Relaxed structures: I4/mmm VNi3(101) on R-3m B6As(10-11)

6 cells of VNi3(101) on 3 of B6As(10-11), with [1-1-1] along [10-1-2]; the film is strained by +0.4% and −4.0% in the plane and +2.1% along its normal. The learned potential PET-MAD placed the film on the substrate, for up to three pairs of terminations. DFT then relaxed up to 6 Å on each side of the interface, with the rest of the substrate held and the rest of the film rigid, and the same atoms of each slab alone.

The interface (24 As, 144 B, 72 Ni and 24 V atoms), relaxed in r2SCAN+rVV10:
264
Lattice="7.0838 5.0061 0 -8.8486 5.0061 0 0 0 44.8" pbc="T T F"
As -4.587 4.26 6.661
As 0.724 4.26 6.661
As -2.814 9.266 6.661
B -1.94 2.381 7.524
B 3.371 2.381 7.524
B -0.167 7.388 7.524
B -6.838 6.424 7.607
B -1.527 6.423 7.607
B 3.784 6.423 7.607
B -3.493 3.082 7.938
B 1.818 3.082 7.938
B -5.332 5.69 7.939
B -0.021 5.69 7.939
B 5.289 5.69 7.939
B -1.72 8.088 7.938
B -0.822 1.944 8.808
B -1.983 3.584 8.807
B 3.328 3.584 8.807
B -4.359 6.951 8.808
B 0.951 6.951 8.808
B -0.21 8.59 8.807
B 0.895 1.801 8.892
B -6.852 5.248 8.893
B -1.541 5.248 8.893
B 3.769 5.248 8.893
B -2.643 6.807 8.892
B 2.668 6.807 8.892
B -3.434 3.042 9.707
B 1.877 3.042 9.707
B -5.353 5.763 9.707
B -0.042 5.763 9.707
B 5.268 5.763 9.707
B -1.661 8.048 9.707
B -1.876 2.43 10.168
B 3.435 2.43 10.168
B -0.103 7.436 10.168
B 1.99 1.407 10.392
B -1.548 6.413 10.392
B 3.763 6.413 10.392
As -4.414 4.388 10.794
As 0.897 4.388 10.794
As 6.207 4.388 10.794
As -0.882 3.13 11.751
As 4.429 3.13 11.751
As 0.891 8.136 11.751
B 1.575 1.113 12.112
B -1.962 6.119 12.112
B 3.348 6.119 12.112
B 0.111 0.078 12.365
B -3.427 5.085 12.365
B 1.884 5.084 12.365
B 0.074 1.746 12.823
B -7.178 4.493 12.823
B -1.868 4.493 12.823
B 3.443 4.493 12.823
B -3.464 6.752 12.823
B 1.847 6.752 12.823
B -3.735 2.276 13.613
B 1.575 2.276 13.613
B -6.177 5.731 13.613
B -0.866 5.731 13.613
B 4.444 5.731 13.613
B -1.962 7.282 13.613
B -0.89 0.533 13.762
B -3.332 3.989 13.762
B 1.979 3.989 13.762
B -4.428 5.54 13.762
B 0.883 5.54 13.762
B -1.559 8.995 13.762
B 0.111 1.772 14.552
B -7.142 4.519 14.552
B -1.831 4.519 14.552
B 3.48 4.519 14.552
B -3.427 6.778 14.552
B 1.884 6.778 14.552
B 1.67 1.18 15.01
B -1.868 6.186 15.01
B 3.443 6.186 15.01
B 0.206 0.145 15.263
B -3.332 5.152 15.263
B 1.979 5.151 15.263
As -0.875 3.135 15.624
As 4.436 3.135 15.624
As 0.898 8.141 15.624
As -2.655 1.877 16.598
As 2.656 1.877 16.598
As -0.882 6.883 16.598
B -3.735 4.867 16.958
B 1.575 4.866 16.958
B 6.886 4.866 16.958
B -5.2 3.832 17.212
B 0.111 3.831 17.212
B 5.422 3.831 17.212
B -3.641 3.24 17.67
B 1.67 3.24 17.67
B -5.237 5.499 17.67
B 0.074 5.499 17.67
B 5.385 5.499 17.67
B -1.868 8.246 17.67
B -0.198 1.023 18.46
B -2.639 4.478 18.46
B 2.671 4.478 18.46
B -3.735 6.029 18.46
B 1.575 6.029 18.46
B -0.866 9.484 18.46
B 0.206 2.736 18.608
B -6.201 4.287 18.608
B -0.89 4.287 18.608
B 4.42 4.287 18.608
B -3.332 7.742 18.608
B 1.979 7.742 18.608
B -3.604 3.266 19.398
B 1.707 3.266 19.398
B -5.2 5.525 19.398
B 0.111 5.525 19.398
B 5.422 5.525 19.398
B -1.831 8.272 19.398
B -3.641 4.934 19.856
B 1.67 4.933 19.856
B 6.981 4.933 19.856
B -5.105 3.898 20.11
B 0.206 3.898 20.11
B 5.517 3.898 20.11
As -2.656 1.872 20.444
As -6.19 6.883 20.465
As -0.871 6.898 20.464
As -7.967 5.616 21.447
As -2.648 5.644 21.435
As 2.659 5.629 21.446
B -5.527 3.632 21.824
B -0.191 3.584 21.786
B -3.745 8.609 21.828
B -1.665 2.566 22.002
B -5.21 7.57 22.052
B 0.095 7.592 22.061
B -0.127 1.956 22.489
B -1.68 4.239 22.452
B 3.595 4.232 22.532
B -3.647 6.981 22.536
B 1.673 7.008 22.498
B -7.036 4.253 22.567
B 0.869 3.187 23.31
B -4.418 3.263 23.302
B -0.162 4.738 23.295
B 5.087 4.75 23.346
B -1.622 1.465 23.394
B -2.688 3.042 23.36
B 2.6 2.994 23.431
B -5.519 4.764 23.356
B -5.144 6.462 23.427
B 0.221 6.451 23.41
B -2.675 8.229 23.376
B -0.916 8.017 23.465
B -1.64 4.253 24.141
B -0.153 1.997 24.213
B 1.726 7.041 24.209
B -6.982 4.232 24.302
B 3.6 4.224 24.262
B -3.669 6.992 24.263
B -0.144 3.629 24.74
B -1.672 2.652 24.811
B 5.132 3.648 24.842
B -5.386 3.656 24.823
B 3.6 2.543 24.889
B 0.203 7.567 24.865
As -2.542 5.58 25.262
As 2.65 5.677 25.313
As 0.492 0.633 25.54
Ni 0.971 2.963 26.35
Ni -3.204 3.554 26.272
Ni -6.849 4.202 26.325
Ni 4.678 5.199 26.382
Ni 0.351 6.076 26.379
Ni -3.722 7.177 26.391
V -1.277 2.298 27.085
V -5.951 6.562 27.07
V -2.289 8.995 27.148
V -5.239 2.984 27.266
V 2.252 4.661 27.366
V -1.766 5.646 27.444
Ni 0.673 0.96 27.941
Ni -4.137 5.15 27.878
Ni 4.159 3.468 28.048
Ni -0.011 4.24 28.03
Ni 3.614 6.692 27.966
Ni -0.531 7.608 27.987
Ni -2.305 3.692 28.692
Ni -6.352 4.599 28.715
Ni 5.465 5.409 28.732
Ni 1.89 2.859 28.807
Ni 1.284 6.234 28.802
Ni -2.836 7.157 28.762
Ni -0.417 2.404 29.581
Ni -4.542 3.242 29.576
Ni 3.148 4.932 29.637
Ni -5.112 6.584 29.569
Ni -1.564 9.12 29.567
Ni -0.988 5.763 29.661
V 1.417 1.069 30.39
V -2.701 1.921 30.392
V 4.964 3.599 30.418
V 0.835 4.405 30.409
V -3.304 5.258 30.353
V 0.244 7.787 30.388
Ni -0.889 0.58 31.164
Ni 2.658 3.071 31.175
Ni -1.482 3.916 31.16
Ni -5.6 4.757 31.155
Ni 2.063 6.431 31.182
Ni -2.066 7.268 31.171
Ni 0.371 2.587 31.98
Ni -3.759 3.422 31.98
Ni 3.913 5.09 31.98
Ni -0.217 5.925 31.98
Ni -4.348 6.759 31.98
Ni -0.806 9.262 31.98
Ni -1.909 2.089 32.785
Ni 1.633 4.592 32.785
Ni -2.497 5.426 32.785
Ni -6.627 6.26 32.785
Ni 1.045 7.929 32.785
Ni -3.085 8.763 32.785
V -0.079 0.755 33.566
V 3.463 3.259 33.566
V -0.668 4.093 33.566
V -4.798 4.927 33.566
V 2.874 6.596 33.566
V -1.256 7.43 33.566
Ni 1.167 2.76 34.357
Ni -2.963 3.594 34.357
Ni -7.093 4.429 34.357
Ni 4.709 5.263 34.357
Ni 0.579 6.097 34.357
Ni -3.551 6.932 34.357
Ni -1.126 2.257 35.135
Ni -5.256 3.092 35.135
Ni 2.416 4.76 35.135
Ni -1.714 5.595 35.135
Ni -5.845 6.429 35.135
Ni -2.303 8.932 35.135
Ni 0.714 0.922 35.913
Ni 4.256 3.425 35.913
Ni 0.126 4.259 35.913
Ni -4.004 5.094 35.913
Ni 3.668 6.762 35.913
Ni -0.462 7.597 35.913
V 1.965 2.93 36.805
V -2.166 3.764 36.805
V -6.296 4.599 36.805
V 5.506 5.433 36.805
V 1.376 6.267 36.805
V -2.754 7.102 36.805
Ni -0.362 2.43 37.453
Ni -4.492 3.264 37.453
Ni 3.18 4.933 37.453
Ni -0.95 5.767 37.453
Ni -5.08 6.601 37.453
Ni -1.538 9.104 37.453
Ni 1.479 1.066 38.256
Ni -2.651 1.901 38.256
Ni 5.021 3.57 38.256
Ni 0.891 4.404 38.256
Ni -3.239 5.238 38.256
Ni 0.303 7.741 38.256

The strained slab of I4/mmm VNi3(101) alone (72 Ni and 24 V atoms), relaxed in r2SCAN+rVV10:
96
Lattice="7.0838 5.0061 0 -8.8486 5.0061 0 0 0 25.6" pbc="T T F"
Ni 1.15 2.761 6.884
Ni -2.981 3.594 6.884
Ni -7.11 4.43 6.884
Ni 4.692 5.264 6.884
Ni 0.561 6.098 6.883
Ni -3.569 6.933 6.883
V -1.174 2.253 7.665
V -5.304 3.087 7.665
V 2.368 4.756 7.665
V -1.763 5.59 7.665
V -5.892 6.425 7.665
V -2.351 8.928 7.665
Ni 0.616 0.912 8.365
Ni 4.158 3.416 8.365
Ni 0.028 4.25 8.365
Ni -4.102 5.084 8.365
Ni 3.57 6.753 8.366
Ni -0.56 7.587 8.365
Ni 1.889 2.918 9.192
Ni -2.241 3.752 9.192
Ni -6.371 4.587 9.192
Ni 5.431 5.421 9.192
Ni 1.301 6.255 9.192
Ni -2.829 7.09 9.191
Ni -0.4 2.416 10.007
Ni -4.53 3.251 10.007
Ni 3.142 4.919 10.007
Ni -0.988 5.753 10.007
Ni -5.118 6.588 10.007
Ni -1.576 9.091 10.007
V 1.421 1.081 10.813
V -2.709 1.915 10.813
V 4.963 3.584 10.813
V 0.833 4.418 10.813
V -3.297 5.253 10.813
V 0.245 7.756 10.813
Ni -0.883 0.58 11.59
Ni 2.659 3.083 11.59
Ni -1.471 3.918 11.59
Ni -5.601 4.752 11.59
Ni 2.071 6.421 11.59
Ni -2.059 7.255 11.59
Ni 0.374 2.585 12.399
Ni -3.756 3.419 12.399
Ni 3.916 5.088 12.399
Ni -0.214 5.922 12.399
Ni -4.344 6.756 12.399
Ni -0.802 9.259 12.399
Ni -1.905 2.086 13.203
Ni 1.637 4.589 13.203
Ni -2.494 5.423 13.203
Ni -6.624 6.258 13.203
Ni 1.048 7.926 13.203
Ni -3.082 8.761 13.203
V -0.076 0.753 13.984
V 3.466 3.256 13.984
V -0.664 4.09 13.984
V -4.794 4.925 13.984
V 2.878 6.593 13.984
V -1.252 7.427 13.984
Ni 1.171 2.757 14.775
Ni -2.959 3.591 14.775
Ni -7.09 4.426 14.775
Ni 4.713 5.26 14.775
Ni 0.582 6.095 14.775
Ni -3.548 6.929 14.775
Ni -1.123 2.254 15.553
Ni -5.253 3.089 15.553
Ni 2.419 4.757 15.553
Ni -1.711 5.592 15.553
Ni -5.841 6.426 15.553
Ni -2.299 8.929 15.553
Ni 0.718 0.919 16.331
Ni 4.26 3.422 16.331
Ni 0.13 4.257 16.331
Ni -4 5.091 16.331
Ni 3.672 6.76 16.331
Ni -0.458 7.594 16.331
V 1.968 2.927 17.223
V -2.162 3.761 17.223
V -6.292 4.596 17.223
V 5.51 5.43 17.223
V 1.38 6.264 17.223
V -2.75 7.099 17.223
Ni -0.358 2.427 17.871
Ni -4.488 3.261 17.871
Ni 3.184 4.93 17.871
Ni -0.946 5.764 17.871
Ni -5.076 6.599 17.871
Ni -1.535 9.102 17.871
Ni 1.483 1.064 18.674
Ni -2.647 1.898 18.674
Ni 5.025 3.567 18.674
Ni 0.895 4.401 18.674
Ni -3.235 5.235 18.674
Ni 0.306 7.738 18.674
